Relaxed structures: P-3m1 CaMg2Bi2(0001) on P3221 SiO2(01-11)

5 cells of CaMg2Bi2(0001) on 3 of SiO2(01-11), with [11-20] along [2-1-10]; the film is strained by +3.0% and +0.1% in the plane and −0.9% along its normal. The learned potential PET-MAD placed the film on the substrate, for up to three pairs of terminations. DFT then relaxed up to 6 Å on each side of the interface, with the rest of the substrate held and the rest of the film rigid, and the same atoms of each slab alone.

The interface (30 Bi, 15 Ca, 30 Mg, 108 O and 54 Si atoms), relaxed in r2SCAN+rVV10:
237
Lattice="4.874 0 0 -2.437 20.5212 0 0 0 56" pbc="T T F"
O 3.545 5.478 7.538
O 1.108 12.318 7.538
O -1.329 19.159 7.538
O 1.809 3.472 8.337
O -0.628 10.313 8.337
O 1.808 17.153 8.337
Si 2.731 4.816 8.652
Si 0.294 11.656 8.652
Si -2.143 18.496 8.652
O -0.113 1.616 8.802
O 2.324 8.456 8.802
O -0.113 15.297 8.802
Si 1.31 2.265 9.222
Si 3.747 9.106 9.222
Si 1.31 15.946 9.222
O 2.303 0.99 9.351
O 1.646 5.864 9.441
O -0.134 7.83 9.351
O -0.791 12.705 9.441
O 2.303 14.671 9.351
O 1.646 19.545 9.441
Si 3.807 0.562 9.507
Si 1.37 7.403 9.507
Si -1.067 14.243 9.507
O 3.58 4.306 10.01
O 1.143 11.146 10.01
O -1.294 17.987 10.01
O 1.1 2.708 10.783
O 3.537 9.549 10.783
O 1.1 16.389 10.783
O 4.152 0.84 11.453
Si 3.594 4.703 11.541
O 1.715 7.68 11.453
Si 1.157 11.543 11.541
O -0.722 14.52 11.453
Si -1.28 18.384 11.541
O -0.288 5.973 11.825
O 2.149 12.813 11.825
O -0.288 19.654 11.825
Si 0.173 2.236 11.975
Si 2.61 9.077 11.975
Si 0.173 15.917 11.975
O 2.179 5.136 12.176
O -0.258 11.977 12.176
O 2.179 18.817 12.176
O 4.017 3.386 12.404
Si 1.16 6.329 12.395
O 1.58 10.226 12.404
Si -1.277 13.17 12.395
O -0.857 17.067 12.404
Si 1.16 20.01 12.395
O 1.107 1.922 13.23
O 3.544 8.762 13.23
O 1.107 15.603 13.23
O 1.107 6.646 13.971
O -1.33 13.487 13.971
O 1.107 20.327 13.971
Si 1.132 2.183 14.826
Si 3.569 9.024 14.826
Si 1.132 15.864 14.826
O 4.112 5.115 14.974
O 1.675 11.955 14.974
O -0.762 18.796 14.974
O 2.092 3.445 15.146
O -0.345 10.285 15.146
O 2.092 17.125 15.146
Si 0.173 6.402 15.261
Si 2.61 13.243 15.261
Si 0.173 20.083 15.261
O 4.529 2.519 15.376
O 2.092 9.36 15.376
O -0.345 16.2 15.376
O 1.675 0.849 15.549
O -0.762 7.689 15.549
O 1.675 14.53 15.549
Si 3.569 3.78 15.697
Si 1.132 10.621 15.697
Si -1.305 17.461 15.697
O 1.107 6.158 16.552
O -1.33 12.998 16.552
O 1.107 19.839 16.552
O 3.544 4.042 17.293
O 1.107 10.882 17.293
O -1.33 17.723 17.293
Si 1.132 6.419 18.147
Si -1.305 13.259 18.147
Si 1.132 20.1 18.147
O 1.675 2.51 18.296
O -0.762 9.351 18.296
O 1.675 16.191 18.296
O 4.529 0.84 18.468
O 2.092 7.68 18.468
O -0.345 14.521 18.468
Si 2.61 3.797 18.583
Si 0.173 10.638 18.583
Si 2.61 17.478 18.583
O -0.345 6.755 18.698
O 2.092 13.595 18.698
O -0.345 20.436 18.698
O 1.675 5.085 18.87
O -0.762 11.925 18.87
O 1.675 18.765 18.87
Si 1.132 1.176 19.019
Si 3.569 8.016 19.019
Si 1.132 14.857 19.019
O 3.544 3.553 19.874
O 1.107 10.394 19.874
O -1.33 17.234 19.874
O 1.107 1.437 20.614
O 3.544 8.277 20.614
O 1.107 15.118 20.614
Si 3.57 3.816 21.466
Si 1.191 10.69 21.456
Si -1.335 17.545 21.453
O 1.68 20.471 21.561
O -0.355 5.094 21.731
O 1.635 6.764 21.662
O 2.175 11.953 21.691
O -0.659 13.646 21.748
O -0.386 18.827 21.696
Si 0.196 1.205 21.906
Si 2.607 8.033 21.913
O 2.094 4.159 22.02
O -0.267 11.04 22.04
Si 0.223 14.983 21.971
O 2.05 17.875 21.981
O 4.159 2.51 22.212
O 1.737 9.367 22.199
O -0.774 16.23 22.185
Si 1.102 5.399 22.343
Si -1.257 12.279 22.34
Si 1.086 19.149 22.264
O 1.236 0.937 23.128
O 3.488 7.718 23.227
O 1.119 14.934 23.331
O 1.013 19.465 23.826
O 0.979 5.554 23.946
O -1.414 12.482 23.922
Si 1.153 1.105 24.726
Si 3.53 8.027 24.814
Si 1.306 15.001 24.941
O 4.476 1.43 25.018
O -0.347 9.278 25.04
O -0.498 17.704 25.015
O 3.952 4.042 25.069
O 1.673 10.925 25.173
Si 0.334 19.091 25.241
O 2.052 2.329 25.321
Si 0.075 5.318 25.264
Si 2.639 12.219 25.276
O 2.073 8.348 25.432
O 2.409 16.066 25.404
O 1.591 13.48 25.468
O -0.868 20.259 25.517
O -0.772 6.701 25.572
Si 3.623 2.595 25.763
Si 1.048 9.571 25.836
O -0.079 15.241 25.819
Si -1.066 16.612 26.098
O 1.379 19.077 26.385
O -1.201 12.112 26.486
O 0.906 5.133 26.605
Mg -0.02 13.6 27.173
Mg -2.084 19.86 27.291
Mg 1.667 3.75 27.743
Mg 0.225 6.587 27.862
Mg 2.964 11.263 28.16
Bi 4.234 2.011 28.347
Bi 0.515 9.573 28.425
Bi -0.808 17.633 28.593
Bi 2.37 13.911 28.98
Bi 2.646 5.815 29.332
Ca 2.351 0.09 30.468
Ca 1.8 16.6 30.451
Ca 0 12.707 30.746
Ca 0.045 4.392 30.832
Ca 2.418 8.428 30.817
Bi 2.344 19.387 32.355
Bi 2.374 2.882 32.478
Bi 2.379 11.174 32.48
Bi -0.045 7.105 32.565
Bi -0.163 15.304 32.572
Mg -0.083 1.621 33.477
Mg 2.353 5.725 33.477
Mg -0.083 9.829 33.477
Mg 2.354 13.934 33.477
Mg -0.084 18.038 33.477
Mg 2.357 2.963 35.457
Mg -0.08 7.067 35.457
Mg 2.357 11.171 35.457
Mg -0.08 15.275 35.457
Mg 2.357 19.38 35.457
Bi -0.082 1.611 36.43
Bi 2.355 5.716 36.43
Bi -0.082 9.82 36.43
Bi 2.355 13.924 36.43
Bi -0.082 18.028 36.43
Ca 2.354 0.24 38.258
Ca -0.083 4.344 38.258
Ca 2.354 8.448 38.258
Ca -0.083 12.553 38.258
Ca 2.354 16.657 38.258
Bi 2.352 2.972 40.085
Bi -0.085 7.076 40.085
Bi 2.352 11.181 40.085
Bi -0.085 15.285 40.085
Bi 2.352 19.389 40.085
Mg -0.083 1.621 41.059
Mg 2.353 5.725 41.059
Mg -0.083 9.829 41.059
Mg 2.354 13.934 41.059
Mg -0.084 18.038 41.059
Mg 2.357 2.963 43.04
Mg -0.08 7.067 43.04
Mg 2.357 11.171 43.04
Mg -0.08 15.275 43.04
Mg 2.357 19.38 43.04
Bi -0.082 1.611 44.012
Bi 2.355 5.716 44.012
Bi -0.082 9.82 44.012
Bi 2.355 13.924 44.012
Bi -0.082 18.028 44.012
Ca 2.356 0.251 45.854
Ca -0.081 4.355 45.854
Ca 2.356 8.459 45.854
Ca -0.081 12.563 45.854
Ca 2.356 16.668 45.854
Bi 2.349 2.966 47.813
Bi -0.088 7.07 47.813
Bi 2.349 11.174 47.813
Bi -0.088 15.278 47.813
Bi 2.349 19.383 47.813
Mg -0.088 1.621 48.359
Mg 2.349 5.726 48.359
Mg -0.088 9.83 48.359
Mg 2.349 13.934 48.359
Mg -0.088 18.039 48.359

The strained slab of P-3m1 CaMg2Bi2(0001) alone (30 Bi, 15 Ca and 30 Mg atoms), relaxed in r2SCAN+rVV10:
75
Lattice="4.874 0 0 -2.437 20.5212 0 0 0 33.6" pbc="T T F"
Mg 2.41 3.379 6.666
Mg -0.027 7.483 6.666
Mg 2.41 11.587 6.666
Mg -0.027 15.691 6.666
Mg 2.41 19.796 6.666
Bi -0.027 2.035 7.25
Bi 2.41 6.139 7.25
Bi -0.027 10.243 7.25
Bi 2.41 14.348 7.25
Bi -0.027 18.452 7.25
Ca 2.412 0.645 9.22
Ca -0.025 4.75 9.22
Ca 2.412 8.854 9.22
Ca -0.025 12.958 9.22
Ca 2.412 17.062 9.22
Bi 2.412 3.387 11.037
Bi -0.025 7.491 11.037
Bi 2.412 11.595 11.037
Bi -0.025 15.7 11.037
Bi 2.412 19.804 11.037
Mg -0.025 2.041 12.019
Mg 2.412 6.145 12.019
Mg -0.025 10.249 12.019
Mg 2.412 14.354 12.019
Mg -0.025 18.458 12.019
Mg 2.416 3.382 13.999
Mg -0.021 7.487 13.999
Mg 2.416 11.591 13.999
Mg -0.021 15.695 13.999
Mg 2.416 19.799 13.999
Bi -0.023 2.031 14.972
Bi 2.414 6.136 14.972
Bi -0.023 10.24 14.972
Bi 2.414 14.344 14.972
Bi -0.023 18.448 14.972
Ca 2.413 0.66 16.801
Ca -0.024 4.764 16.801
Ca 2.413 8.868 16.801
Ca -0.024 12.972 16.801
Ca 2.413 17.077 16.801
Bi 2.411 3.392 18.628
Bi -0.026 7.496 18.628
Bi 2.411 11.6 18.628
Bi -0.026 15.705 18.628
Bi 2.411 19.809 18.628
Mg -0.025 2.041 19.602
Mg 2.412 6.145 19.602
Mg -0.025 10.249 19.602
Mg 2.412 14.354 19.602
Mg -0.025 18.458 19.602
Mg 2.416 3.382 21.582
Mg -0.021 7.487 21.582
Mg 2.416 11.591 21.582
Mg -0.021 15.695 21.582
Mg 2.416 19.799 21.582
Bi -0.023 2.031 22.554
Bi 2.414 6.136 22.554
Bi -0.023 10.24 22.554
Bi 2.414 14.344 22.554
Bi -0.023 18.448 22.554
Ca 2.415 0.671 24.396
Ca -0.022 4.775 24.396
Ca 2.415 8.879 24.396
Ca -0.022 12.983 24.396
Ca 2.415 17.088 24.396
Bi 2.408 3.386 26.356
Bi -0.029 7.49 26.356
Bi 2.408 11.594 26.356
Bi -0.029 15.698 26.356
Bi 2.408 19.802 26.356
Mg -0.03 2.041 26.901
Mg 2.408 6.146 26.901
Mg -0.029 10.25 26.901
Mg 2.408 14.354 26.901
Mg -0.029 18.458 26.901
